Relaxed point defects in La2Zn2SbAsO2 (P2/m)

Each is one defect in a periodic cell, named by the atoms that it adds and removes. Nearby atoms may have rearranged, and its site needn't be the most stable one. Unless it was free, the lattice is the bulk crystal's, which may come from another functional.

La in place of one Sb atom (As8La17O16Sb7Zn16, charge -2, atomic moments summing to 1 μB), relaxed in r2SCAN:
64
Lattice="7.2598 -8.3588 0.0053 7.2598 8.3588 0.0053 -2.2786 0 10.9467" pbc="T T T"
O 8.579 -6.242 0.809
O 4.937 -4.058 0.838
O 4.9 4.139 0.838
O 8.529 6.282 0.801
O 8.543 -2.094 0.902
O 4.911 0.01 0.868
O 8.464 2.074 0.894
O 12.286 -0.05 1.049
La 6.061 -6.188 1.359
La 2.493 0 1.414
La 6.145 6.191 1.367
La 9.733 -4.18 1.485
La 6.119 -2.074 1.477
La 9.78 0.069 1.487
La 6.089 2.095 1.477
La 9.771 4.143 1.466
As 10.898 -2.276 3.679
As 3.49 -1.987 3.676
As 3.496 1.984 3.671
As 10.9 2.267 3.67
Sb 7.255 -4.465 3.824
Sb 7.337 -0.007 3.788
Sb 7.294 4.426 3.82
Zn 1.01 1.275 4.01
Zn 1.019 -1.298 4.082
La 12.774 0 4.21
Zn 4.711 -4.004 4.4
Zn 4.736 -0.002 4.396
Zn 4.734 4.001 4.392
Zn 8.544 -2.329 4.552
Zn 8.55 2.289 4.56
Zn 9.903 -0.019 5.125
Zn 3.633 -2.07 6.279
Zn 0.553 0.005 6.341
Zn 3.622 2.089 6.254
Zn 11.044 2.096 6.347
Zn 11.061 -2.111 6.367
Zn 7.611 -4.301 6.527
Zn 7.624 4.309 6.513
Zn 7.564 -0.001 6.618
Sb 5.044 -4.129 7.162
As 8.714 -2.124 7.214
Sb 5.024 0.018 7.162
Sb 12.416 0.008 7.238
As 8.709 2.129 7.233
Sb 5.068 4.12 7.161
As 1.471 -2.067 7.424
As 1.47 2.072 7.414
La 6.321 -6.242 9.439
La 2.577 -4.174 9.433
La 2.617 0.004 9.444
La 2.618 4.148 9.421
La 6.303 6.264 9.426
La 6.255 -2.09 9.491
La 9.872 0.058 9.499
La 6.311 2.089 9.496
O 3.903 -6.295 10.023
O 3.784 6.291 10.024
O 7.47 -4.133 10.066
O 3.897 -2.063 10.103
O 7.482 -0.073 10.09
O 0.225 0.004 10.059
O 3.87 2.103 10.098
O 7.416 4.209 10.058

La in place of one Sb atom (As8La17O16Sb7Zn16, charge +1, atomic moments summing to 0.4 μB), loosely relaxed in r2SCAN:
64
Lattice="7.2598 -8.3588 0.0053 7.2598 8.3588 0.0053 -2.2786 0 10.9467" pbc="T T T"
O 8.432 -6.325 0.844
O 8.513 -2.069 0.848
O 12.133 -0.008 0.847
O 8.457 6.269 0.831
O 4.873 -4.204 0.897
O 4.839 0.027 0.859
O 8.498 2.09 0.89
O 4.819 4.157 0.852
La 6.041 -6.274 1.38
La 9.662 -4.216 1.447
La 2.427 -0.029 1.409
La 5.988 6.238 1.386
La 6.052 -2.022 1.472
La 9.707 -0.018 1.457
La 6.036 2.125 1.483
La 9.693 4.165 1.497
As 10.734 -2.247 3.628
As 3.502 -1.965 3.649
Sb 7.306 -3.937 3.739
As 3.422 1.997 3.678
As 10.977 2.075 3.722
Sb 7.372 0.22 3.774
Sb 7.284 4.522 3.848
Zn 12.057 -0.319 4.13
Zn 7.186 7.285 4.143
Zn 4.722 -3.972 4.331
Zn 4.855 0.039 4.31
Zn 4.72 4.061 4.413
Zn 2.053 0.034 4.635
Zn 8.566 -1.872 4.728
Zn 8.644 2.344 4.682
La 6.667 -6.574 5.055
Zn 3.61 -2.165 6.233
Zn 10.954 -2.207 6.235
Zn 3.612 2.043 6.28
Zn 10.92 1.99 6.373
Zn 7.5 0.016 6.55
Zn 7.565 4.211 6.543
Zn 7.669 -4.074 6.552
Zn 0.506 -0.34 6.675
Sb 5.049 -4.235 7.096
Sb 4.962 -0.064 7.143
Sb 12.34 -0.137 7.08
Sb 4.999 4.095 7.168
As 8.711 -2.044 7.301
As 8.666 2.072 7.284
As 1.387 2.06 7.351
As 1.513 -2.265 7.52
La 6.229 -6.314 9.441
La 9.834 -0.02 9.424
La 2.562 4.137 9.43
La 2.591 -4.206 9.489
La 6.209 -2.103 9.465
La 2.589 -0.02 9.459
La 6.212 2.067 9.486
La 6.243 6.199 9.458
O 3.79 -6.308 10.044
O 0.143 -0.018 10.038
O 3.744 6.243 10.03
O 7.372 -4.213 10.058
O 3.829 -2.107 10.101
O 7.432 -0.002 10.059
O 3.803 2.095 10.101
O 7.416 4.133 10.111

La in place of one Sb atom (As8La17O16Sb7Zn16, charge +3, atomic moments summing to 0.4 μB), loosely relaxed in r2SCAN:
64
Lattice="7.2598 -8.3588 0.0053 7.2598 8.3588 0.0053 -2.2786 0 10.9467" pbc="T T T"
O 8.526 -6.264 0.811
O 4.895 -4.184 0.837
O 4.893 4.191 0.839
O 8.525 6.272 0.816
O 8.545 -2.093 0.873
O 4.911 0.001 0.901
O 8.547 2.093 0.875
O 12.232 0.002 0.964
La 6.119 -6.216 1.274
La 6.119 6.22 1.28
La 9.723 0 1.422
La 9.732 -4.19 1.453
La 6.088 -2.11 1.465
La 2.481 0.002 1.455
La 6.087 2.113 1.469
La 9.732 4.191 1.454
As 3.613 -2.053 3.658
As 10.842 -2.086 3.701
As 3.618 2.055 3.653
As 10.838 2.096 3.696
Sb 7.28 -4.556 3.811
Sb 7.334 -0.003 3.793
Sb 7.285 4.549 3.805
La 12.932 0.016 4.121
Zn 4.755 -4.125 4.478
Zn 4.758 0.004 4.457
Zn 4.761 4.127 4.481
Zn 1.359 -1.467 4.575
Zn 1.362 1.463 4.569
Zn 8.467 -2.365 4.662
Zn 8.46 2.358 4.664
Zn 9.838 0.001 4.899
Zn 3.733 -2.092 6.28
Zn 3.733 2.094 6.278
Zn 11.032 -2.135 6.359
Zn 11.027 2.139 6.356
Zn 7.607 -4.26 6.544
Zn 0.481 0.002 6.519
Zn 7.609 4.265 6.54
Zn 7.523 0 6.637
Sb 12.376 0.004 7.12
Sb 5.07 -4.151 7.188
As 8.717 -2.097 7.232
Sb 5.017 0.002 7.194
As 8.714 2.104 7.231
Sb 5.074 4.155 7.188
As 1.503 -2.07 7.32
As 1.505 2.078 7.319
La 6.325 -6.263 9.429
La 2.604 -4.142 9.409
La 9.871 0.001 9.422
La 2.606 4.148 9.412
La 6.323 6.271 9.433
La 6.25 -2.098 9.469
La 2.626 0.004 9.483
La 6.25 2.101 9.472
O 3.807 -6.291 9.974
O 3.808 6.294 9.978
O 7.461 -4.182 10.055
O 3.847 -2.099 10.103
O 0.219 0.002 10.078
O 7.515 0.001 10.05
O 3.848 2.104 10.106
O 7.458 4.187 10.056

La in place of one Zn atom (As8La17O16Sb8Zn15, charge +1), loosely relaxed in r2SCAN:
64
Lattice="7.2598 -8.3588 0.0053 7.2598 8.3588 0.0053 -2.2786 0 10.9467" pbc="T T T"
O 8.482 -6.282 0.848
O 8.479 -2.081 0.845
O 12.152 -0.003 0.847
O 8.482 2.074 0.842
O 4.857 -4.174 0.856
O 4.857 4.164 0.854
O 8.479 6.274 0.852
O 4.808 -0.002 1.045
La 6.084 -2.144 1.444
La 9.789 -0.003 1.444
La 6.082 2.131 1.442
La 6.059 -6.266 1.463
La 9.686 -4.139 1.477
La 2.344 -0.003 1.454
La 9.688 4.132 1.474
La 6.056 6.257 1.464
As 10.919 -2.069 3.642
As 10.923 2.062 3.637
As 3.417 -2.403 3.701
Sb 7.607 -0.004 3.721
As 3.409 2.398 3.701
Sb 7.255 -4.147 3.757
Sb 0.017 -0.008 3.772
Sb 7.254 4.135 3.759
La 4.717 0.001 4.255
Zn 4.774 -4.285 4.447
Zn 11.993 -0.003 4.407
Zn 4.77 4.277 4.449
Zn 8.691 -2.18 4.672
Zn 1.184 -2.125 4.727
Zn 1.18 2.114 4.726
Zn 8.697 2.171 4.671
Zn 10.945 -2.082 6.303
Zn 10.947 2.08 6.302
Zn 3.595 -2.177 6.355
Zn 3.593 2.174 6.354
Zn 7.515 -4.16 6.543
Zn 7.488 -0.002 6.453
Zn 7.516 4.155 6.547
Zn 0.265 -0.002 6.554
Sb 4.98 -4.191 7.202
Sb 4.916 0 7.244
Sb 12.247 0 7.18
Sb 4.98 4.19 7.203
As 1.352 -2.098 7.331
As 8.647 -2.075 7.27
As 1.351 2.097 7.33
As 8.649 2.074 7.27
La 2.548 -4.188 9.445
La 9.842 -0.005 9.427
La 2.546 4.182 9.442
La 6.188 -6.252 9.461
La 6.225 -2.087 9.465
La 2.526 -0.001 9.528
La 6.225 2.082 9.462
La 6.189 6.25 9.465
O 7.442 -0.004 10.039
O 3.765 -6.264 10.071
O 7.399 -4.153 10.063
O 3.747 -2.054 10.093
O 0.151 -0.003 10.087
O 3.75 2.052 10.092
O 7.4 4.147 10.06
O 3.764 6.253 10.072

Zn in place of one O atom (As8La16O15Sb8Zn17, charge +2), loosely relaxed in r2SCAN:
64
Lattice="7.2598 -8.3588 0.0053 7.2598 8.3588 0.0053 -2.2786 0 10.9467" pbc="T T T"
O 4.752 -4.175 0.812
O 8.496 -2.03 0.812
O 4.916 -0.088 0.832
O 12.012 -0.003 0.818
O 8.433 2.09 0.81
O 4.919 4.267 0.832
O 8.495 6.208 0.813
La 6.086 -2.137 1.426
La 9.621 0.032 1.435
La 6.045 2.088 1.438
La 9.622 4.147 1.435
La 6.087 6.319 1.426
La 5.691 -6.268 1.469
La 9.88 -3.861 1.473
La 2.617 -0.319 1.471
Zn 8.51 -6.268 2.339
As 3.541 2.09 3.637
Sb 7.309 -4.216 3.731
As 3.632 -2.185 3.663
As 10.894 -1.996 3.669
Sb 0.047 0.037 3.727
Sb 7.213 -0.01 3.738
As 10.745 2.09 3.661
Sb 7.215 4.189 3.738
Zn 4.728 -4.268 4.397
Zn 4.679 -0.046 4.392
Zn 11.988 0.091 4.403
Zn 4.681 4.228 4.391
Zn 1.343 -2.124 4.594
Zn 8.604 -2.051 4.598
Zn 8.474 2.09 4.664
Zn 1.313 2.091 4.919
Zn 3.697 -2.118 6.308
Zn 10.957 -2.061 6.314
Zn 3.68 2.09 6.305
Zn 10.903 2.09 6.294
Zn 7.547 -4.178 6.522
Zn 0.286 -0.002 6.519
Zn 7.526 -0.003 6.503
Zn 7.527 4.18 6.503
Sb 5.011 -4.214 7.146
Sb 4.976 -0.002 7.131
Sb 12.269 0.038 7.149
Sb 4.976 4.185 7.132
As 1.406 -2.083 7.233
As 8.666 -2.094 7.238
As 8.648 2.09 7.27
As 1.398 2.091 7.364
La 2.538 -4.168 9.389
La 6.187 -2.077 9.398
La 2.581 -0.002 9.417
La 9.808 -0.009 9.394
La 6.193 2.088 9.403
La 2.574 4.185 9.417
La 6.185 6.263 9.398
La 6.197 -6.273 9.498
O 3.793 -2.137 10.037
O 7.379 0.011 10.01
O 7.371 4.17 10.01
O 3.793 6.315 10.038
O 3.83 -6.268 10.121
O 7.388 -4.221 10.106
O 0.135 0.04 10.103
O 3.72 2.092 10.061

Zn in place of one O atom (As8La16O15Sb8Zn17, charge -2), relaxed in r2SCAN:
64
Lattice="7.2598 -8.3588 0.0053 7.2598 8.3588 0.0053 -2.2786 0 10.9467" pbc="T T T"
O 8.373 -6.254 0.89
O 4.81 -4.325 0.886
O 8.635 -2.168 0.867
O 12.062 0 0.915
O 8.631 2.163 0.867
O 4.812 4.324 0.888
O 8.373 6.249 0.886
La 6.296 -2.487 1.443
Zn 5.003 -0.009 1.427
La 6.292 2.477 1.448
La 5.994 -6.321 1.493
La 9.738 -4.257 1.487
La 2.136 0.001 1.505
La 9.631 -0.001 1.46
La 9.735 4.259 1.483
La 5.993 6.321 1.493
As 3.592 -2.069 3.69
As 10.811 -2.086 3.691
Sb 7.164 0 3.663
As 3.595 2.071 3.693
As 10.809 2.09 3.689
Sb 7.304 -4.27 3.875
Sb -0.046 0.001 3.888
Sb 7.3 4.272 3.875
Zn 4.715 -4.172 4.427
Zn 4.712 4.18 4.436
Zn 4.672 0.001 4.473
Zn 11.917 0.005 4.462
Zn 8.508 -2.06 4.604
Zn 8.506 2.066 4.603
Zn 1.365 -2.042 4.757
Zn 1.367 2.045 4.756
Zn 3.658 -2.107 6.306
Zn 10.921 -2.091 6.298
Zn 3.664 2.101 6.309
Zn 10.92 2.087 6.296
Zn 7.467 0 6.44
Zn 7.539 -4.222 6.611
Zn 0.255 -0.001 6.629
Zn 7.539 4.22 6.613
Sb 4.975 -4.195 7.185
Sb 4.938 -0.002 7.238
Sb 12.218 0 7.212
Sb 4.976 4.193 7.189
As 8.634 -2.079 7.263
As 8.634 2.08 7.263
As 1.41 -2.055 7.409
As 1.412 2.056 7.405
La 6.193 -6.262 9.496
La 2.55 -4.211 9.454
La 6.212 -2.093 9.474
La 9.794 0 9.467
La 6.209 2.09 9.476
La 2.549 4.212 9.456
La 6.194 6.263 9.495
La 2.536 0 9.55
O 3.739 -6.324 10.086
O 7.396 -4.219 10.068
O 3.894 -2.362 10.091
O 0.036 0.003 10.104
O 7.447 0 10.062
O 3.889 2.358 10.095
O 7.389 4.218 10.067
O 3.737 6.324 10.087

Zn in place of one O atom (As8La16O15Sb8Zn17, charge -1, atomic moments summing to 0.4 μB), loosely relaxed in r2SCAN:
64
Lattice="7.2598 -8.3588 0.0053 7.2598 8.3588 0.0053 -2.2786 0 10.9467" pbc="T T T"
O 8.644 2.14 0.843
O 8.37 -6.278 0.883
O 4.82 -4.296 0.878
O 8.61 -2.164 0.861
O 12.062 -0.006 0.899
O 4.792 4.306 0.862
O 8.389 6.285 0.876
La 6.332 2.537 1.426
La 5.994 -6.323 1.482
La 9.725 -4.246 1.483
La 6.263 -2.465 1.47
La 2.142 -0.009 1.53
La 9.656 -0.007 1.457
La 9.724 4.25 1.487
La 5.994 6.31 1.477
Zn 5.011 0.061 1.677
As 3.584 -2.078 3.7
As 10.804 -2.097 3.683
Sb 7.176 0.01 3.66
As 3.606 2.055 3.656
As 10.805 2.091 3.689
Sb 7.29 -4.275 3.859
Sb -0.07 -0.006 3.87
Sb 7.306 4.291 3.873
Zn 4.705 -4.181 4.442
Zn 4.721 4.175 4.404
Zn 4.677 -0.015 4.51
Zn 11.895 -0.002 4.462
Zn 8.502 -2.08 4.599
Zn 8.504 2.091 4.6
Zn 1.356 2.029 4.725
Zn 1.355 -2.022 4.774
Zn 3.654 -2.129 6.315
Zn 10.922 -2.096 6.296
Zn 3.674 2.09 6.292
Zn 10.926 2.083 6.301
Zn 7.466 -0.003 6.462
Zn 7.536 -4.226 6.599
Zn 0.256 -0.001 6.626
Zn 7.542 4.222 6.607
Sb 4.98 -4.203 7.203
As 8.63 -2.082 7.248
Sb 4.937 -0.013 7.233
Sb 12.224 -0.007 7.21
Sb 4.977 4.183 7.175
As 8.636 2.077 7.255
As 1.411 -2.053 7.41
As 1.422 2.055 7.368
La 2.549 4.208 9.435
La 6.191 -6.275 9.491
La 2.55 -4.193 9.452
La 6.215 -2.102 9.469
La 9.796 -0.002 9.455
La 6.227 2.096 9.452
La 6.198 6.259 9.486
La 2.557 0.002 9.605
O 3.74 -6.32 10.078
O 7.397 -4.225 10.061
O 3.822 -2.233 10.119
O 0.142 0.006 10.128
O 7.421 -0.019 10.053
O 3.856 2.263 10.095
O 7.4 4.228 10.064
O 3.732 6.316 10.07

Zn in place of one As atom (As7La16O16Sb8Zn17, charge +1), loosely relaxed in r2SCAN:
64
Lattice="7.2598 -8.3588 0.0053 7.2598 8.3588 0.0053 -2.2786 0 10.9467" pbc="T T T"
O 4.866 -0.042 0.846
O 4.863 4.223 0.849
O 8.524 -6.271 0.878
O 4.846 -4.194 0.887
O 8.481 -2.072 0.872
O 12.105 0.01 0.892
O 8.519 2.087 0.862
O 8.484 6.251 0.873
La 9.715 -4.16 1.44
La 2.456 -0.019 1.443
La 6.026 2.09 1.426
La 6.046 -6.273 1.485
La 6.052 -2.111 1.478
La 9.678 0.012 1.485
La 9.677 4.161 1.488
La 6.052 6.286 1.475
Zn 3.689 2.09 3.644
As 3.582 -2.134 3.689
As 10.821 -2.058 3.7
As 10.856 2.082 3.689
Sb 7.365 -4.233 3.795
Sb 0.104 0.042 3.79
Sb 7.216 0.013 3.767
Sb 7.216 4.16 3.763
Zn 4.794 -4.223 4.45
Zn 4.705 -0.121 4.476
Zn 12.046 0.021 4.457
Zn 4.703 4.296 4.487
Zn 1.303 -2.11 4.679
Zn 8.549 -2.082 4.699
Zn 8.568 2.089 4.66
Zn 1.408 2.085 4.86
Zn 3.552 2.091 6.158
Zn 3.673 -2.098 6.332
Zn 10.926 -2.08 6.341
Zn 10.937 2.09 6.31
Zn 7.506 0.014 6.538
Zn 7.51 4.168 6.533
Zn 7.525 -4.184 6.571
Zn 0.263 0.002 6.563
Sb 4.98 -4.178 7.193
Sb 4.945 0.05 7.157
Sb 12.238 0.002 7.197
Sb 4.949 4.135 7.159
As 1.379 -2.102 7.279
As 8.635 -2.073 7.294
As 8.656 2.093 7.283
As 1.358 2.091 7.427
La 6.194 -6.273 9.503
La 2.559 -4.183 9.463
La 6.2 -2.084 9.481
La 2.568 -0.015 9.45
La 9.824 0.005 9.467
La 6.217 2.09 9.476
La 2.562 4.195 9.455
La 6.202 6.266 9.482
O 3.755 -6.269 10.111
O 7.383 -4.144 10.065
O 3.777 -2.12 10.096
O 0.131 -0.042 10.067
O 7.409 0.005 10.075
O 3.782 2.09 10.076
O 7.407 4.176 10.078
O 3.776 6.297 10.096

Zn in place of one As atom (As7La16O16Sb8Zn17, charge +3), loosely relaxed in r2SCAN:
64
Lattice="7.2598 -8.3588 0.0053 7.2598 8.3588 0.0053 -2.2786 0 10.9467" pbc="T T T"
O 8.488 -2.101 0.843
O 8.465 2.089 0.821
O 8.488 6.276 0.845
O 8.574 -6.271 0.898
O 4.842 -4.184 0.852
O 4.815 0.032 0.872
O 12.101 0.002 0.855
O 4.818 4.143 0.87
La 9.676 -4.125 1.446
La 6.025 -2.093 1.442
La 2.417 -0.06 1.435
La 9.688 0.011 1.445
La 6.095 2.086 1.361
La 6.024 6.271 1.441
La 6.041 -6.271 1.468
La 9.689 4.165 1.45
As 3.546 -2.167 3.641
As 10.791 -2.02 3.651
Sb 0.044 -0.023 3.747
Sb 7.234 0.019 3.731
As 10.839 2.089 3.655
Sb 7.238 4.152 3.728
Sb 7.309 -4.17 3.751
Zn 3.844 2.084 4.222
Zn 4.746 -4.233 4.446
Zn 4.784 -0.283 4.435
Zn 4.786 4.453 4.429
Zn 11.997 0.048 4.45
Zn 1.299 -2.115 4.692
Zn 8.548 -2.08 4.707
Zn 8.574 2.086 4.662
Zn 1.108 2.085 4.79
Zn 3.633 -2.144 6.296
Zn 10.892 -2.038 6.301
Zn 10.947 2.09 6.291
Zn 7.486 -4.099 6.536
Zn 0.226 -0.084 6.527
Zn 7.562 0.032 6.496
Zn 7.564 4.145 6.497
Zn 3.623 2.089 6.837
Sb 4.984 -0.027 7.081
Sb 4.985 4.207 7.074
Sb 4.975 -4.178 7.187
Sb 12.233 0.001 7.189
As 1.299 2.091 7.25
As 1.378 -2.119 7.28
As 8.638 -2.059 7.29
As 8.677 2.09 7.273
La 2.558 -4.189 9.445
La 9.822 0.009 9.448
La 6.24 2.089 9.421
La 6.184 -6.272 9.503
La 6.201 -2.09 9.457
La 2.537 -0.034 9.46
La 2.531 4.214 9.457
La 6.204 6.274 9.459
O 0.137 -0.029 10.045
O 7.393 0.013 10.042
O 3.777 2.091 10.008
O 7.39 4.167 10.046
O 3.801 -6.27 10.098
O 7.39 -4.154 10.054
O 3.75 -2.065 10.068
O 3.751 6.239 10.068

Zn in place of one As atom (As7La16O16Sb8Zn17, charge -1, atomic moments summing to 1 μB), relaxed in r2SCAN:
64
Lattice="7.2598 -8.3588 0.0053 7.2598 8.3588 0.0053 -2.2786 0 10.9467" pbc="T T T"
O 8.441 -6.275 0.842
O 4.869 -0.057 0.845
O 4.868 4.231 0.844
O 4.838 -4.188 0.89
O 8.468 -2.063 0.872
O 12.097 0.008 0.89
O 8.53 2.09 0.87
O 8.466 6.238 0.874
La 6.039 -6.269 1.47
La 9.71 -4.204 1.49
La 6.054 -2.107 1.478
La 2.453 0.015 1.486
La 9.675 0.005 1.501
La 5.995 2.083 1.482
La 9.678 4.171 1.502
La 6.049 6.281 1.474
Zn 3.621 2.09 3.532
As 3.588 -2.107 3.685
As 10.841 -2.084 3.688
As 10.847 2.085 3.686
Sb 7.303 -4.223 3.794
Sb 0.037 0.032 3.788
Sb 7.227 -0.002 3.783
Sb 7.241 4.178 3.777
Zn 4.748 -4.194 4.42
Zn 4.648 0.034 4.407
Zn 12.004 0.001 4.421
Zn 4.657 4.142 4.406
Zn 1.303 -2.095 4.649
Zn 8.557 2.089 4.647
Zn 8.557 -2.089 4.654
Zn 1.45 2.086 4.718
Zn 3.627 2.085 6.073
Zn 3.686 -2.08 6.306
Zn 10.943 -2.102 6.31
Zn 10.936 2.088 6.312
Zn 7.49 0 6.542
Zn 7.49 4.181 6.541
Zn 7.534 -4.208 6.562
Zn 0.274 0.03 6.554
Sb 4.979 -4.178 7.188
Sb 4.952 0.031 7.197
Sb 12.241 -0.004 7.19
Sb 4.953 4.149 7.2
As 1.388 -2.091 7.282
As 8.647 -2.084 7.286
As 8.65 2.093 7.285
As 1.397 2.092 7.391
La 6.205 -6.268 9.479
La 2.549 -4.187 9.47
La 6.196 -2.089 9.485
La 2.56 0.001 9.458
La 9.812 0 9.468
La 6.199 2.084 9.492
La 2.557 4.184 9.454
La 6.199 6.266 9.488
O 3.732 -6.274 10.086
O 7.389 -4.167 10.085
O 3.771 -2.132 10.087
O 0.13 -0.016 10.08
O 7.413 -0.01 10.083
O 3.763 2.094 10.103
O 7.407 4.183 10.082
O 3.775 6.307 10.085

Zn in place of one As atom (As7La16O16Sb8Zn17, charge -3), loosely relaxed in r2SCAN:
64
Lattice="7.2598 -8.3588 0.0053 7.2598 8.3588 0.0053 -2.2786 0 10.9467" pbc="T T T"
O 8.387 -6.274 0.832
O 4.886 -0.075 0.848
O 4.882 4.256 0.847
O 4.836 -4.19 0.891
O 8.448 -2.042 0.879
O 12.093 0.007 0.894
O 8.552 2.089 0.88
O 8.447 6.212 0.879
La 6.035 -6.272 1.472
La 6.058 -2.105 1.492
La 9.677 -0.003 1.525
La 9.681 4.177 1.525
La 6.058 6.282 1.496
La 9.726 -4.231 1.565
La 2.461 0.047 1.559
La 5.957 2.084 1.573
Zn 3.611 2.085 3.454
As 3.604 -2.109 3.679
As 10.868 -2.08 3.685
As 10.837 2.088 3.692
Sb 7.239 -4.202 3.802
Sb -0.018 0.02 3.797
Sb 7.271 -0.026 3.799
Sb 7.267 4.195 3.8
Zn 4.641 0.119 4.292
Zn 4.64 4.053 4.304
Zn 4.706 -4.179 4.405
Zn 11.967 -0.002 4.407
Zn 1.488 2.09 4.503
Zn 1.322 -2.076 4.617
Zn 8.587 -2.109 4.616
Zn 8.551 2.089 4.646
Zn 3.669 2.09 5.971
Zn 10.972 -2.139 6.3
Zn 3.712 -2.041 6.295
Zn 10.933 2.089 6.327
Zn 0.289 0.059 6.547
Zn 7.548 -4.243 6.553
Zn 7.471 -0.022 6.552
Zn 7.471 4.197 6.552
Sb 4.978 -4.171 7.192
Sb 4.958 0.044 7.246
Sb 12.238 -0.007 7.195
As 1.402 -2.08 7.28
As 8.661 -2.101 7.283
As 8.639 2.089 7.29
Sb 4.96 4.139 7.251
As 1.43 2.09 7.378
La 6.218 -6.273 9.483
La 2.542 -4.183 9.469
La 6.193 -2.089 9.497
La 2.559 0.018 9.472
La 9.807 -0.001 9.473
La 6.174 2.086 9.509
La 2.554 4.164 9.468
La 6.193 6.266 9.497
O 3.713 -6.27 10.077
O 7.391 -4.184 10.118
O 3.767 -2.15 10.091
O 0.137 -0.003 10.111
O 7.422 -0.022 10.094
O 7.418 4.197 10.093
O 3.767 6.324 10.094
O 3.752 2.094 10.155

Zn in place of one As atom (As7La16O16Sb8Zn17, charge -2, atomic moments summing to 0.5 μB), loosely relaxed in r2SCAN:
64
Lattice="7.2598 -8.3588 0.0053 7.2598 8.3588 0.0053 -2.2786 0 10.9467" pbc="T T T"
O 8.398 -6.273 0.827
O 4.88 4.237 0.838
O 4.838 -4.18 0.892
O 8.46 -2.057 0.875
O 4.873 -0.057 0.853
O 12.084 0.005 0.89
O 8.544 2.088 0.868
O 8.455 6.226 0.873
La 6.029 -6.276 1.468
La 9.724 -4.239 1.533
La 6.056 -2.101 1.483
La 2.437 0.04 1.521
La 9.679 -0.004 1.51
La 5.98 2.099 1.531
La 9.679 4.177 1.511
La 6.052 6.277 1.481
Zn 3.612 2.097 3.486
As 3.603 -2.073 3.693
As 10.851 -2.114 3.701
As 10.844 2.095 3.692
Sb 7.287 -4.232 3.803
Sb -0.04 -0.012 3.782
Sb 7.242 -0.009 3.801
Sb 7.289 4.199 3.789
Zn 4.732 -4.172 4.415
Zn 11.949 -0.014 4.418
Zn 4.66 0.09 4.421
Zn 4.702 4.051 4.358
Zn 1.469 2.012 4.527
Zn 1.319 -2.078 4.643
Zn 8.557 2.094 4.646
Zn 8.573 -2.118 4.65
Zn 3.641 2.127 6.011
Zn 3.688 -2.056 6.317
Zn 10.965 -2.133 6.311
Zn 10.936 2.09 6.32
Zn 0.272 0.054 6.539
Zn 7.483 4.197 6.549
Zn 7.546 -4.232 6.56
Zn 7.49 -0.007 6.556
Sb 4.979 -4.168 7.189
Sb 12.235 -0.005 7.195
Sb 4.951 0.056 7.21
Sb 4.97 4.148 7.249
As 1.39 -2.075 7.288
As 8.655 -2.092 7.289
As 8.646 2.097 7.288
As 1.414 2.087 7.37
La 6.215 -6.266 9.472
La 2.546 -4.178 9.468
La 6.198 -2.085 9.491
La 2.55 0.015 9.464
La 9.809 0 9.467
La 6.193 2.095 9.489
La 2.559 4.165 9.451
La 6.192 6.263 9.489
O 3.714 -6.269 10.078
O 7.389 -4.17 10.105
O 3.771 -2.128 10.088
O 0.128 -0.005 10.094
O 7.413 -0.013 10.087
O 3.76 2.09 10.132
O 7.42 4.188 10.09
O 3.766 6.315 10.086

Zn in place of one Sb atom (As8La16O16Sb7Zn17, charge +1), loosely relaxed in r2SCAN:
64
Lattice="7.2598 -8.3588 0.0053 7.2598 8.3588 0.0053 -2.2786 0 10.9467" pbc="T T T"
O 12.054 0.001 0.821
O 8.426 -6.342 0.895
O 4.842 -4.208 0.877
O 8.455 -2.111 0.856
O 4.812 0.003 0.909
O 8.456 2.115 0.858
O 4.839 4.214 0.876
O 8.425 6.343 0.894
La 5.978 -6.306 1.452
La 9.656 -4.2 1.489
La 6.033 -2.109 1.49
La 2.419 -0.001 1.512
La 9.644 0.002 1.456
La 6.031 2.115 1.492
La 9.659 4.2 1.486
La 5.981 6.307 1.456
As 10.741 -2.138 3.608
As 10.744 2.138 3.608
As 3.577 -2.08 3.687
As 3.574 2.085 3.682
Sb 7.239 -4.373 3.813
Sb 7.258 -0.001 3.779
Sb 7.25 4.369 3.813
Zn -0.274 -0.001 4.084
Zn 11.852 -0.001 4.119
Zn 4.687 -4.204 4.437
Zn 4.723 0.005 4.411
Zn 4.694 4.208 4.429
Zn 8.499 -2.164 4.656
Zn 1.363 -1.886 4.742
Zn 1.357 1.88 4.739
Zn 8.505 2.154 4.657
Zn 10.96 -2.079 6.244
Zn 10.961 2.081 6.246
Zn 3.75 -2.11 6.327
Zn 3.746 2.12 6.319
Zn 0.558 0.008 6.469
Zn 7.557 -4.204 6.559
Zn 7.535 0 6.554
Zn 7.563 4.209 6.557
Sb 12.448 0.002 6.837
Sb 5.013 -4.207 7.201
Sb 5.004 0.008 7.195
Sb 5.018 4.215 7.192
As 8.691 -2.091 7.265
As 8.691 2.097 7.264
As 1.483 -2.097 7.353
As 1.484 2.113 7.354
La 9.81 0.004 9.404
La 6.207 -6.291 9.484
La 2.567 -4.18 9.466
La 6.19 -2.101 9.467
La 2.571 0.004 9.49
La 6.19 2.106 9.47
La 2.568 4.185 9.465
La 6.205 6.296 9.482
O 3.774 -6.313 10.052
O 7.383 -4.224 10.09
O 3.768 -2.099 10.121
O 0.145 0.001 10.104
O 7.406 0.001 10.053
O 3.771 2.104 10.123
O 7.383 4.23 10.087
O 3.771 6.318 10.054
